Relaxed structures: Ibam Ba2ZnBi2(010) on I-42d CuAlSe2(101)

2 cells of Ba2ZnBi2(010) on 3 of CuAlSe2(101), with [001] along [11-1]; the film is strained by +4.4% and −4.5% in the plane and −0.1% along its normal. The learned potential PET-MAD placed the film on the substrate, for up to three pairs of terminations. DFT then relaxed up to 6 Å on each side of the interface, with the rest of the substrate held and the rest of the film rigid, and the same atoms of each slab alone.

The interface (30 Al, 32 Ba, 32 Bi, 30 Cu, 60 Se and 16 Zn atoms), relaxed in r2SCAN+rVV10:
200
Lattice="-2.7877 6.1718 0 -13.9382 -6.1718 0 0 0 64.8" pbc="T T F"
Se -12.922 1.656 6.602
Se -7.347 1.656 6.602
Se -1.771 1.656 6.602
Cu -14.055 -5.812 7.387
Cu -11.267 0.36 7.387
Cu -5.692 0.36 7.387
Cu -14.28 -3.264 7.939
Cu -8.704 -3.264 7.939
Cu -5.917 2.908 7.939
Se -15.204 -0.958 8.227
Se -9.628 -0.958 8.227
Se -4.053 -0.958 8.227
Al -13.839 1.017 8.68
Al -8.264 1.017 8.68
Al -2.689 1.017 8.68
Se -12.479 -3.329 9.441
Se -9.691 2.843 9.441
Se -4.116 2.843 9.441
Al -11.144 -1.414 10.034
Al -5.569 -1.414 10.034
Al -2.781 4.758 10.034
Se -12.547 0.419 10.651
Se -6.972 0.419 10.651
Se -1.397 0.419 10.651
Cu -13.939 -3.895 11.269
Cu -11.151 2.277 11.269
Cu -5.576 2.277 11.269
Se -15.344 -2.043 11.898
Se -9.768 -2.044 11.898
Se -6.98 4.128 11.898
Cu -13.938 -0.186 12.52
Cu -8.363 -0.186 12.52
Cu -2.788 -0.186 12.52
Se -12.544 -4.495 13.152
Se -9.757 1.677 13.152
Se -4.181 1.677 13.152
Al -11.151 -2.642 13.763
Al -8.363 3.53 13.763
Al -2.788 3.53 13.763
Se -12.533 -0.784 14.385
Se -6.958 -0.784 14.385
Se -4.17 5.387 14.385
Al -13.938 -5.098 15.007
Al -11.151 1.073 15.007
Al -5.575 1.073 15.007
Se -9.757 -3.246 15.619
Se -6.969 2.926 15.619
Se -1.394 2.926 15.619
Cu -13.938 -1.383 16.25
Cu -8.363 -1.383 16.25
Cu -5.575 4.789 16.25
Se -15.344 0.475 16.872
Se -9.768 0.475 16.872
Se -4.193 0.475 16.872
Cu -11.151 -3.839 17.494
Cu -8.363 2.333 17.494
Cu -2.788 2.333 17.494
Se -12.544 -1.976 18.126
Se -6.969 -1.976 18.126
Se -4.181 4.195 18.126
Al -11.151 -0.124 18.738
Al -5.575 -0.124 18.738
Al -2.788 6.048 18.738
Se -12.533 1.734 19.359
Se -6.958 1.734 19.359
Se -1.382 1.734 19.359
Al -13.938 -2.58 19.981
Al -8.363 -2.58 19.981
Al -5.575 3.592 19.981
Se -15.332 -0.728 20.593
Se -9.757 -0.728 20.593
Se -4.181 -0.728 20.593
Cu -13.938 1.135 21.225
Cu -8.363 1.135 21.225
Cu -2.788 1.135 21.225
Se -12.556 -3.179 21.846
Se -9.768 2.993 21.846
Se -4.193 2.993 21.846
Cu -11.151 -1.321 22.468
Cu -5.575 -1.321 22.468
Cu -2.788 4.851 22.468
Se -12.544 0.542 23.1
Se -6.969 0.542 23.1
Se -1.394 0.542 23.1
Al -13.938 -3.777 23.712
Al -11.151 2.394 23.712
Al -5.575 2.394 23.712
Se -15.321 -1.92 24.334
Se -9.745 -1.92 24.334
Se -6.958 4.252 24.334
Al -13.938 -0.062 24.955
Al -8.363 -0.062 24.955
Al -2.788 -0.062 24.955
Se -12.509 -4.369 25.549
Se -9.736 1.813 25.575
Se -4.187 1.782 25.564
Cu -11.091 -2.531 26.26
Cu -2.811 3.647 26.282
Cu -8.349 3.692 26.269
Se -1.472 -0.652 26.838
Se -12.494 -0.632 26.771
Se -6.938 -0.56 26.82
Cu -13.795 -5.131 27.42
Cu -11.046 1.184 27.511
Cu -5.439 1.349 27.595
Se -15.151 -3.191 27.918
Se -9.696 -3.151 28.123
Se -7.005 3.051 28.196
Al -13.922 -1.22 28.585
Al -8.332 -1.258 28.667
Al -2.956 -1.144 28.715
Al -3.386 2.765 28.744
Se -15.243 0.591 29.343
Se -9.753 0.525 29.433
Se -4.194 0.708 29.575
Al -11.089 -3.694 30.05
Al -8.353 2.355 30.219
Se -4.018 4.479 30.229
Se -6.708 -1.714 30.293
Se -12.762 -2.078 30.407
Ba -13.997 -5.216 32.303
Ba -11.263 -0.231 32.474
Ba -4.446 2.686 32.832
Bi -10.608 -3.726 32.876
Bi -7.893 1.41 32.883
Ba -7.387 -2.092 33.219
Bi -15.119 -1.979 33.241
Bi -3.59 -0.593 33.154
Zn -12.83 -2.728 34.56
Zn -14.124 0.188 34.581
Zn -7.129 3.479 34.745
Zn -5.505 0.259 34.891
Bi -11.796 -0.535 36.081
Bi -13.277 -4.885 36.341
Bi -6.479 -1.819 36.483
Bi -5.074 2.488 36.461
Ba -2.723 -0.231 36.633
Ba -10.029 -3.446 36.676
Ba -15.469 -2.154 36.708
Ba -8.49 0.992 36.662
Ba -13.385 -4.906 39.981
Ba -6.416 -1.821 39.981
Ba -11.966 -0.601 39.984
Ba -4.997 2.485 39.984
Bi -9.921 -3.402 40.281
Bi -15.428 -2.102 40.279
Bi -2.952 -0.317 40.281
Bi -8.458 0.984 40.279
Zn -9.185 -1.213 41.912
Zn -10.582 1.869 41.922
Zn -2.216 1.873 41.912
Zn -3.613 4.955 41.922
Bi -14.025 -5.19 43.549
Bi -7.056 -2.104 43.549
Bi -11.314 -0.319 43.551
Bi -4.345 2.767 43.551
Ba -10.573 -3.688 43.845
Ba -14.772 -1.822 43.848
Ba -3.604 -0.602 43.845
Ba -7.803 1.264 43.848
Ba -14.057 -5.229 47.173
Ba -7.088 -2.144 47.173
Ba -11.295 -0.278 47.171
Ba -4.325 2.808 47.171
Bi -10.549 -3.645 47.468
Bi -14.8 -1.86 47.471
Bi -3.58 -0.559 47.468
Bi -7.83 1.226 47.471
Zn -12.672 -2.759 49.112
Zn -14.063 0.33 49.102
Zn -5.703 0.326 49.112
Zn -7.094 3.416 49.102
Bi -13.405 -4.948 50.741
Bi -6.436 -1.862 50.741
Bi -11.934 -0.561 50.739
Bi -4.965 2.525 50.739
Ba -9.894 -3.365 51.038
Ba -15.451 -2.145 51.035
Ba -2.925 -0.279 51.038
Ba -8.482 0.941 51.035
Ba -13.385 -4.906 54.361
Ba -6.416 -1.821 54.361
Ba -11.966 -0.601 54.363
Ba -4.997 2.485 54.363
Bi -9.929 -3.396 54.681
Bi -15.418 -2.106 54.68
Bi -2.96 -0.31 54.681
Bi -8.448 0.98 54.68
Zn -9.185 -1.208 56.297
Zn -10.581 1.88 56.295
Zn -2.216 1.878 56.297
Zn -3.612 4.965 56.295
Bi -14.033 -5.198 57.962
Bi -7.064 -2.112 57.962
Bi -11.309 -0.301 57.96
Bi -4.34 2.785 57.96
Ba -10.5 -3.647 58.188
Ba -14.851 -1.856 58.191
Ba -3.531 -0.561 58.188
Ba -7.882 1.23 58.191

The strained slab of Ibam Ba2ZnBi2(010) alone (32 Ba, 32 Bi and 16 Zn atoms), relaxed in r2SCAN+rVV10:
80
Lattice="-2.7877 6.1718 0 -13.9382 -6.1718 0 0 0 38.4" pbc="T T F"
Ba -13.959 -5.18 6.555
Ba -6.99 -2.094 6.556
Ba -11.332 -0.3 6.557
Ba -4.363 2.784 6.557
Bi -10.509 -3.64 6.778
Bi -14.782 -1.841 6.777
Bi -3.54 -0.555 6.778
Bi -7.813 1.244 6.778
Zn -12.646 -2.74 8.432
Zn -14.04 0.345 8.429
Zn -5.676 0.345 8.433
Zn -7.071 3.43 8.429
Bi -13.379 -4.922 10.064
Bi -6.41 -1.837 10.065
Bi -11.914 -0.559 10.066
Bi -4.945 2.526 10.066
Ba -9.857 -3.352 10.344
Ba -15.437 -2.131 10.342
Ba -2.887 -0.266 10.344
Ba -8.468 0.954 10.342
Ba -13.351 -4.9 13.677
Ba -6.382 -1.814 13.677
Ba -11.932 -0.595 13.679
Ba -4.963 2.491 13.679
Bi -9.887 -3.397 13.976
Bi -15.393 -2.096 13.974
Bi -2.918 -0.311 13.976
Bi -8.424 0.99 13.974
Zn -9.151 -1.207 15.607
Zn -10.548 1.875 15.618
Zn -2.182 1.879 15.607
Zn -3.579 4.961 15.618
Bi -13.991 -5.184 17.245
Bi -7.022 -2.098 17.245
Bi -11.28 -0.313 17.247
Bi -4.311 2.772 17.247
Ba -10.539 -3.682 17.54
Ba -14.738 -1.816 17.543
Ba -3.57 -0.596 17.54
Ba -7.769 1.27 17.543
Ba -14.023 -5.223 20.869
Ba -7.054 -2.138 20.869
Ba -11.261 -0.272 20.866
Ba -4.292 2.814 20.866
Bi -10.515 -3.639 21.163
Bi -14.765 -1.854 21.166
Bi -3.546 -0.553 21.163
Bi -7.796 1.232 21.166
Zn -12.639 -2.753 22.807
Zn -14.03 0.336 22.797
Zn -5.669 0.333 22.807
Zn -7.06 3.422 22.797
Bi -13.371 -4.942 24.436
Bi -6.402 -1.856 24.436
Bi -11.9 -0.555 24.434
Bi -4.931 2.531 24.434
Ba -9.86 -3.359 24.733
Ba -15.418 -2.139 24.73
Ba -2.89 -0.273 24.733
Ba -8.448 0.947 24.73
Ba -13.351 -4.9 28.056
Ba -6.382 -1.814 28.056
Ba -11.932 -0.595 28.058
Ba -4.963 2.491 28.058
Bi -9.895 -3.39 28.376
Bi -15.384 -2.1 28.375
Bi -2.926 -0.304 28.376
Bi -8.414 0.986 28.375
Zn -9.151 -1.202 29.992
Zn -10.547 1.885 29.99
Zn -2.182 1.884 29.992
Zn -3.578 4.971 29.99
Bi -13.999 -5.192 31.657
Bi -7.03 -2.106 31.657
Bi -11.275 -0.295 31.655
Bi -4.306 2.791 31.655
Ba -10.466 -3.641 31.883
Ba -14.817 -1.85 31.886
Ba -3.497 -0.555 31.883
Ba -7.848 1.236 31.886

The interface (30 Al, 32 Ba, 32 Bi, 30 Cu, 60 Se and 16 Zn atoms), relaxed in r2SCAN+rVV10:
200
Lattice="-2.7877 6.1718 0 -13.9382 -6.1718 0 0 0 64.8" pbc="T T F"
Se -15.317 -0.845 6.612
Se -9.741 -0.845 6.612
Se -4.166 -0.845 6.612
Se -12.588 -3.244 7.572
Se -9.8 2.928 7.572
Se -4.225 2.928 7.572
Al -14.384 0.839 7.859
Al -8.809 0.839 7.859
Al -3.233 0.839 7.859
Al -11.143 -1.52 8.359
Al -5.568 -1.52 8.359
Al -2.78 4.652 8.359
Se -12.444 0.416 9.114
Se -6.868 0.416 9.114
Se -1.293 0.416 9.114
Cu -13.763 -3.869 9.554
Cu -10.975 2.303 9.554
Cu -5.4 2.303 9.554
Se -15.343 -2.104 10.268
Se -9.768 -2.104 10.268
Se -6.98 4.068 10.268
Cu -13.98 -0.21 10.843
Cu -8.405 -0.21 10.843
Cu -2.83 -0.21 10.843
Se -12.535 -4.495 11.539
Se -9.747 1.677 11.539
Se -4.172 1.677 11.539
Al -11.151 -2.642 12.136
Al -8.363 3.53 12.136
Al -2.788 3.53 12.136
Se -12.533 -0.784 12.757
Se -6.958 -0.784 12.757
Se -4.17 5.387 12.757
Al -13.938 -5.098 13.379
Al -11.151 1.073 13.379
Al -5.575 1.073 13.379
Se -9.757 -3.246 13.991
Se -6.969 2.926 13.991
Se -1.394 2.926 13.991
Cu -13.938 -1.383 14.623
Cu -8.363 -1.383 14.623
Cu -5.575 4.789 14.623
Se -15.344 0.475 15.245
Se -9.768 0.475 15.245
Se -4.193 0.475 15.245
Cu -11.151 -3.839 15.866
Cu -8.363 2.333 15.866
Cu -2.788 2.333 15.866
Se -12.544 -1.976 16.498
Se -6.969 -1.976 16.498
Se -4.181 4.195 16.498
Al -11.151 -0.124 17.11
Al -5.575 -0.124 17.11
Al -2.788 6.048 17.11
Se -12.533 1.734 17.732
Se -6.958 1.734 17.732
Se -1.382 1.734 17.732
Al -13.938 -2.58 18.353
Al -8.363 -2.58 18.353
Al -5.575 3.592 18.353
Se -15.332 -0.728 18.965
Se -9.757 -0.728 18.965
Se -4.181 -0.728 18.965
Cu -13.938 1.135 19.597
Cu -8.363 1.135 19.597
Cu -2.788 1.135 19.597
Se -12.556 -3.179 20.219
Se -9.768 2.993 20.219
Se -4.193 2.993 20.219
Cu -11.151 -1.321 20.84
Cu -5.575 -1.321 20.84
Cu -2.788 4.851 20.84
Se -12.544 0.542 21.472
Se -6.969 0.542 21.472
Se -1.394 0.542 21.472
Al -13.938 -3.777 22.084
Al -11.151 2.394 22.084
Al -5.575 2.394 22.084
Se -15.321 -1.92 22.706
Se -9.745 -1.92 22.706
Se -6.958 4.252 22.706
Al -13.938 -0.062 23.328
Al -8.363 -0.062 23.328
Al -2.788 -0.062 23.328
Se -12.544 -4.381 23.939
Se -9.757 1.791 23.939
Se -4.181 1.791 23.939
Cu -11.151 -2.518 24.571
Cu -8.363 3.654 24.571
Cu -2.788 3.654 24.571
Se -12.556 -0.66 25.193
Se -6.98 -0.66 25.193
Se -4.193 5.511 25.193
Cu -11.158 1.192 25.804
Cu -5.608 1.201 25.782
Cu -13.87 -5.016 25.902
Se -15.299 -3.111 26.423
Se -9.764 -3.114 26.406
Se -6.957 3.079 26.405
Al -8.383 -1.273 27.017
Al -2.808 -1.24 27.05
Al -13.868 -1.326 27.126
Se -9.749 0.582 27.64
Se -4.143 0.669 27.592
Se -15.193 0.599 27.773
Al -8.345 2.462 28.257
Al -2.811 2.557 28.258
Al -10.961 -3.697 28.394
Se -6.901 -1.787 28.804
Cu -5.94 0.373 29.019
Se -4.208 4.416 28.956
Se -12.575 -2.03 29.091
Cu -11.453 0.045 29.179
Cu -0.286 0.42 29.246
Se -9.562 -4.227 30.21
Se -7.227 1.878 30.212
Se -1.827 1.895 30.258
Cu -13.424 -3.716 30.727
Cu -5.32 3.187 30.691
Cu -7.967 -2.541 30.802
Ba -3.61 -0.055 32.347
Ba -15.754 -1.844 32.63
Ba -9.169 1.114 32.742
Ba -10.518 -3.163 33.008
Bi -6.994 -1.63 33.081
Bi -13.807 -4.699 33.164
Bi -12.461 -0.382 33.204
Bi -5.085 2.985 33.27
Zn -6.194 0.704 34.573
Zn -7.532 3.628 34.59
Zn -13.167 -2.472 34.884
Zn -14.524 0.532 34.852
Bi -4.139 -0.326 36.2
Bi -8.322 1.485 36.253
Bi -15.383 -1.649 36.369
Bi -11.046 -3.446 36.51
Ba -7.538 -1.87 36.643
Ba -0.679 1.16 36.613
Ba -11.718 -0.026 36.699
Ba -4.825 3.065 36.706
Ba -11.068 -3.445 39.974
Ba -15.275 -1.579 39.971
Ba -4.099 -0.359 39.974
Ba -8.306 1.507 39.971
Bi -7.56 -1.861 40.269
Bi -11.81 -0.075 40.271
Bi -0.591 1.225 40.269
Bi -4.841 3.011 40.271
Zn -9.684 -0.975 41.912
Zn -11.074 2.114 41.902
Zn -2.714 2.111 41.912
Zn -4.105 5.2 41.902
Bi -10.416 -3.164 43.541
Bi -3.447 -0.078 43.541
Bi -8.945 1.223 43.539
Bi -1.976 4.309 43.539
Ba -13.874 -4.667 43.838
Ba -6.905 -1.581 43.838
Ba -12.462 -0.361 43.835
Ba -5.493 2.725 43.835
Ba -10.396 -3.122 47.161
Ba -3.427 -0.036 47.161
Ba -8.977 1.184 47.163
Ba -2.008 4.269 47.163
Bi -13.901 -4.704 47.461
Bi -6.932 -1.618 47.461
Bi -12.438 -0.318 47.458
Bi -5.469 2.768 47.458
Zn -13.165 -2.515 49.092
Zn -14.562 0.568 49.102
Zn -6.196 0.571 49.092
Zn -7.593 3.654 49.102
Bi -11.036 -3.406 50.729
Bi -15.294 -1.621 50.731
Bi -4.067 -0.32 50.729
Bi -8.325 1.465 50.731
Ba -7.584 -1.904 51.025
Ba -11.783 -0.038 51.028
Ba -0.615 1.182 51.025
Ba -4.814 3.048 51.028
Ba -11.068 -3.445 54.353
Ba -15.275 -1.579 54.351
Ba -4.099 -0.359 54.353
Ba -8.306 1.507 54.351
Bi -7.55 -1.865 54.67
Bi -11.819 -0.069 54.671
Bi -0.581 1.221 54.67
Bi -4.85 3.017 54.671
Zn -9.683 -0.965 56.285
Zn -11.074 2.119 56.287
Zn -2.713 2.121 56.285
Zn -4.105 5.205 56.287
Bi -10.411 -3.145 57.95
Bi -3.442 -0.059 57.95
Bi -8.953 1.215 57.952
Bi -1.984 4.301 57.952
Ba -13.952 -4.701 58.181
Ba -6.983 -1.615 58.181
Ba -12.389 -0.32 58.178
Ba -5.42 2.766 58.178
